Relaxed surfaces of Na2SnGeI3Br3 (R3)

Miller indices refer to the conventional cell with roughly a = 7.7 Å, c = 20.9 Å. A slab's termination, or an adsorbate's site, needn't be the most stable one. Unless it was free, the lattice is the bulk crystal's, which may come from another functional.

A (01-12) slab (9 Br, 3 Ge, 9 I, 6 Na and 3 Sn atoms), relaxed in r2SCAN+rVV10 with the first 10 atoms held:
30
Lattice="7.5966 0 0 0 8.3345 0 0 0 29.4541" pbc="T T F"
I 1.225 0.066 13.048
Br 2.681 4.24 13.004
Na 0 5.284 13.424
Na 3.798 1.619 13.734
I 5.287 7.412 14.645
Br 6.089 3.17 14.733
Ge 0 0.368 15.539
Sn 3.798 4.586 15.571
Br 2.624 2.152 16.379
I 1.085 6.295 16.45
I 4.853 3.539 7.313
Br 6.402 7.653 7.466
Na 3.864 0.484 8.115
Na 7.471 5.004 8.074
Br 2.228 6.581 8.954
I 1.45 2.514 9.07
Ge 3.796 3.893 9.852
Sn 7.556 7.994 9.977
Br 6.403 5.554 10.764
I 4.977 1.542 10.87
I 5.069 4.875 18.606
Br 6.574 0.909 18.735
Na 3.803 1.761 19.072
Na 7.572 6.512 19.343
I 1.478 3.904 19.987
Br 2.232 8.03 20.302
Ge 3.754 5.09 21.03
Sn 7.586 1.051 21.3
Br 6.376 7.049 21.892
I 4.712 2.759 22.08

A (11-20) slab (9 Br, 3 Ge, 9 I, 6 Na and 3 Sn atoms), relaxed in r2SCAN+rVV10 with the first 10 atoms held:
30
Lattice="8.3345 0 0 1.4104 11.1886 0 0 0 27.0174" pbc="T T F"
Br 8.043 10.174 12.011
Br 2.152 6.225 12.344
Br 4.24 2.85 12.401
Na 1.619 3.581 13.518
Sn 4.586 5.417 13.518
Na 1.822 8.865 13.518
Ge 5.24 10.98 13.518
I 1.423 0.702 14.603
I 4.938 8.488 14.743
I 7.412 4.491 15.007
I 7.387 4.085 7.388
Br 5.425 0.428 8.621
Br 8.953 8.375 8.711
Ge 8.354 5.178 9.626
Sn 9.285 10.887 9.64
Na 5.338 3.038 9.722
Na 6.369 9.036 9.755
I 5.859 6.125 10.459
I 8.189 2.839 11.134
I 3.914 10.117 11.238
Br 3.21 4.523 15.776
Br 5.822 0.522 16.164
Br 9.062 8.379 16.165
Na 5.406 3.213 17.14
Ge 8.457 5.295 17.448
Na 6.458 8.999 17.351
Sn 9.462 10.81 17.502
I 6.056 6.126 18.467
I 8.283 2.843 18.67
Br 7.911 10.07 19.525

A (02-21) slab (12 Br, 4 Ge, 12 I, 8 Na and 4 Sn atoms), relaxed in r2SCAN+rVV10 with the first 15 atoms held:
40
Lattice="7.5966 0 0 -3.7983 14.3429 0 0 0 28.5144" pbc="T T F"
I 5.024 7.858 12.35
Na 0 9.556 12.376
Br 2.291 11.374 12.691
Sn 0 13.004 12.91
I 1.085 0.578 13.053
Br 6.48 4.01 13.932
Na 3.798 5.136 13.912
I 1.489 7.571 14.206
Ge 3.798 9.107 14.526
Br -1.174 11.078 14.603
I 5.024 0.184 15.6
Na 0 1.881 15.627
Br 2.291 3.699 15.942
Sn 0 5.33 16.161
I 4.883 7.246 16.303
Br 2.934 5.166 7.346
Na 0.508 5.547 8.622
I 1.032 1.364 8.963
Na 3.629 3.007 9.18
Sn 3.701 6.741 9.549
I 1.191 8.38 9.535
Br 5.927 4.548 9.853
Br -1.132 11.722 10.732
I 5.209 0.882 10.876
Na 3.887 12.959 10.862
Br 2.397 4.887 11.118
Ge -0.142 2.476 11.24
Na -0.006 11.783 17.189
Br 2.809 10.987 17.281
I -2.261 14.191 17.351
Ge 3.82 1.402 17.706
Br 6.383 3.437 17.733
I 0.997 6.968 18.893
Na 3.595 8.599 18.89
Br -1.475 10.144 19.151
Sn 3.552 12.199 19.612
I 0.97 13.877 19.661
Ge -0.468 8.338 20.739
I 5.061 6.659 20.775
Br 2.411 10.274 21.013

A (11-26) slab (12 Br, 4 Ge, 12 I, 8 Na and 4 Sn atoms), relaxed in r2SCAN+rVV10 with the first 12 atoms held:
40
Lattice="11.2771 0 0 -5.1174 12.1219 0 0 0 25.9364" pbc="T T F"
Br 7.487 5.75 11.019
Br 5.982 9.422 10.981
I -1.195 8.852 12.534
I 0.266 5.126 12.63
Na 4.948 11.61 12.592
I 1.916 0.721 12.809
Ge 1.314 7.696 12.94
Sn 6.99 7.712 12.984
Na -0.32 11.767 13.023
Br 4.401 6.654 13.344
Br 5.982 2.281 13.572
Br 2.37 10.731 13.611
I 6.802 3.021 7.566
Na 9.702 2.011 7.822
Na 3.9 1.659 8.041
Br 1.156 1.022 8.149
Br -0.341 4.523 8.475
I 5.628 0.048 10.009
I 3.894 3.837 10.247
I 1.856 7.981 10.225
Na -1.147 6.615 10.252
Ge 6.487 2.648 10.371
Sn 0.707 2.769 10.377
Na 4.731 6.859 10.469
Br 9.434 1.572 10.635
I 10.046 1.791 14.89
Na 4.902 4.491 15.222
I 8.05 5.484 15.225
I 6.305 10.124 15.281
Ge 1.172 0.512 15.448
Sn 6.882 0.565 15.59
Na -0.293 4.656 15.641
Br -0.72 11.702 15.869
Br 2.38 3.616 16.264
Br 1.023 7.184 16.289
I 5.028 6.883 17.453
I 6.223 3.032 17.875
Ge 7.328 5.522 17.892
Sn 1.832 5.479 18.187
Br -0.637 4.439 18.452

A (2-1-16) slab (12 Br, 4 Ge, 12 I, 8 Na and 4 Sn atoms), relaxed in r2SCAN+rVV10 with the first 12 atoms held:
40
Lattice="11.2771 0 0 -5.1174 12.1219 0 0 0 25.9615" pbc="T T F"
I 4.341 1.667 12.317
I 0.874 10.144 12.413
I 2.88 5.888 12.592
Na 3.755 11.107 12.938
Ge 5.389 7.036 13.022
Sn -0.212 7.052 12.978
Br 0.285 0.156 13.152
Br -1.22 4.455 13.418
Br -2.801 8.094 13.379
Na -2.254 10.95 13.369
I 4.341 8.809 14.908
I 5.991 5.163 15.004
I 9.267 3.341 7.549
Sn 6.106 5.169 7.964
Ge 0.266 4.703 8.091
Br 5.278 2.641 8.18
Br 3.639 6.102 8.391
I -0.876 6.655 9.609
I -2.216 10.737 10.016
I 0.963 3.077 10.206
Na 3.886 4.002 10.307
Sn 5.921 11.972 10.428
Ge 0.164 11.965 10.462
Na 9.089 3.786 10.738
Br 6.58 5.179 10.676
Br 8.513 0.949 10.894
Br 5.028 9.451 10.91
I 7.97 1.198 14.987
Na -2.41 6.132 15.524
Sn 4.793 2.054 15.568
Ge -0.742 2.187 15.613
Na 2.831 6.088 15.682
Br 0.235 7.307 15.722
Br -1.349 11.637 15.985
Br 2.269 3.247 16.148
I 10.896 0.113 17.543
I -1.633 3.931 17.601
Na 2.499 1.065 18.012
Na 7.981 1.346 18.065
Br 5.255 2.051 18.394

A (2-1-13) slab (12 Br, 4 Ge, 12 I, 8 Na and 4 Sn atoms), relaxed in r2SCAN+rVV10 with the first 12 atoms held:
40
Lattice="8.3345 0 0 3.4621 12.6941 0 0 0 28.5201" pbc="T T F"
Ge 3.83 3.502 12.718
Na 5.081 7.707 12.664
Br 7.702 7.026 13.812
Br 6.632 2.504 14.106
Br 9.076 11.362 14.156
Sn 8.048 0.078 14.364
I 3.528 5.699 14.414
I 2.539 1.822 14.538
Na 8.746 4.434 14.617
I 4.885 9.949 14.771
Na 5.081 0.887 16.012
Ge 7.292 9.377 16.066
Br 2.904 3.061 6.964
Sn 4.589 0.855 7.3
I 6.899 2.665 7.472
Br 5.074 11.972 7.469
I 9.712 10.704 8.066
Na 1.223 1.804 8.902
Na 4.556 4.037 8.991
Ge 3.886 10.532 9.16
Br 4.131 1.134 10.001
Br 6.684 9.422 10.957
I 3.512 12.576 11.008
Br 5.613 5.393 11.089
Sn 8.232 7.128 11.097
Na 8.829 11.35 11.175
I 1.508 4.071 11.272
I 10.694 8.697 11.606
Br 7.739 0.216 17.127
Br 10.112 8.442 17.544
Br 8.758 4.654 17.592
Na 3.958 10.339 17.742
I 7.061 11.463 17.844
Sn 3.298 6.027 17.873
I 5.955 7.687 18.006
I 5.049 3.189 18.177
Ge 7.544 3.073 19.258
Na 8.617 6.973 19.586
Br 2.907 6.23 20.483
I 7.098 4.85 21.205

A (10-14) slab (9 Br, 3 Ge, 9 I, 6 Na and 3 Sn atoms), relaxed in r2SCAN+rVV10 with the first 10 atoms held:
30
Lattice="7.5966 0 0 0 11.2771 0 0 0 26.2621" pbc="T T F"
Sn 3.798 6.99 11.545
Ge 3.798 1.314 11.591
Br 2.681 4.401 11.566
I 5.024 10.082 11.579
I 1.489 0.266 12.759
Br 6.089 5.982 12.844
I 4.883 1.916 14.093
Br 2.624 7.487 14.06
Na 3.798 4.797 14.259
Na 3.798 10.065 14.718
Sn 7.372 1.947 7.476
Br 6.366 10.744 7.561
I 1.49 5.102 7.674
Ge 0.113 7.435 7.721
I 5.343 6.379 8.519
Br 2.06 1.168 8.634
Br 6.317 2.462 9.968
Na 7.591 11.048 10.112
I 0.954 8.122 10.269
Na 0.008 4.972 10.559
I 1.048 3.893 15.437
Sn 0.052 0.736 15.669
Ge 7.495 6.483 15.69
Br 6.433 9.438 15.759
I 5.163 5.639 16.936
Br 2.302 11.015 16.948
Na 7.356 3.906 18.244
I 1.168 6.817 18.234
Br 6.647 1.166 18.329
Na 0.134 9.712 18.298

A (11-23) slab (12 Br, 4 Ge, 12 I, 8 Na and 4 Sn atoms), relaxed in r2SCAN+rVV10 with the first 13 atoms held:
40
Lattice="8.3345 0 0 3.4621 12.6941 0 0 0 27.9175" pbc="T T F"
I 8.4 11.263 11.439
Na 5.284 12.197 12.316
Sn 4.586 7.842 12.569
Br 10.487 8.539 13.812
Br 9.113 4.1 14.106
Br 8.043 0.279 14.156
Ge 8.702 11.265 14.215
Na 6.491 2.776 14.269
I 3.95 1.038 14.43
I 6.295 9.89 14.554
I 4.938 5.388 14.786
Na 1.822 6.322 15.664
Sn 1.124 1.967 15.917
Br 6.505 12.136 7.42
Br 4.102 3.175 7.463
Na 1.449 1.863 7.602
I 10.845 12.568 7.705
I 9.941 8.659 7.814
Ge 3.783 10.199 7.963
I 8.369 4.563 8.092
Sn 4.487 0.978 9.08
Na 5.363 5.049 9.219
Br 2.11 1.728 10.49
Br 4.057 10.118 10.621
Ge 8.762 4.314 10.831
Br 3.226 6.129 10.872
Na 9.817 8.551 10.903
I 6.464 2.827 11.203
I 7.341 6.785 11.225
Br 6.998 2.801 17.108
Br 7.921 7.134 17.309
I 3.792 8.04 17.532
Ge 5.02 5.587 17.553
Na 6.199 9.986 17.699
Br 9.051 10.652 17.666
I 2.72 4.179 18.019
Na 6.774 0.361 18.419
I 4.845 12.601 18.376
Sn 9.081 8.445 19.338
Br 6.751 9.095 20.377

A (10-17) slab (12 Br, 4 Ge, 12 I, 8 Na and 4 Sn atoms), relaxed in r2SCAN+rVV10 with the first 15 atoms held:
40
Lattice="7.5966 0 0 -3.7983 16.9078 0 0 0 26.805" pbc="T T F"
Ge 3.798 9.251 11.601
Br -1.507 14.084 11.674
I 5.024 6.815 12.203
Na 0 1.594 12.492
Br 2.624 15.841 12.485
Sn 3.798 3.809 12.925
I 1.489 8.52 12.99
Na 3.798 13.281 13.336
Br 2.681 1.304 13.58
I 4.883 10.447 13.88
Br 6.089 3.15 14.432
Ge 0 15.224 14.359
I 1.225 12.788 14.96
Br 2.624 4.906 15.243
Na 3.798 7.567 15.25
Sn 0.072 9.29 7.626
Br -1.126 6.972 7.846
Br 2.228 8.403 8.892
Ge 0.098 2.987 8.989
I 1.571 0.768 9.675
Br -1.116 10.145 9.925
I 5.369 2.174 10.027
Sn 3.82 14.797 10.3
Na -0.024 7.341 10.502
Br 2.604 12.284 10.907
I 0.898 4.469 11.145
Na 0.067 11.518 12.196
I -2.35 14.652 15.707
Sn 0.012 9.691 16.075
Na 3.732 2.375 16.36
I 1.226 16.327 16.536
Br -1.295 7.409 16.73
Br 2.302 8.919 17.29
Ge 0.005 4.076 17.517
I 1.019 1.563 17.659
Na -0.194 13.674 17.69
Br -0.714 10.901 18.417
I 5.226 3.647 18.726
Na 0.277 7.827 19.104
I 1.295 5.121 19.738
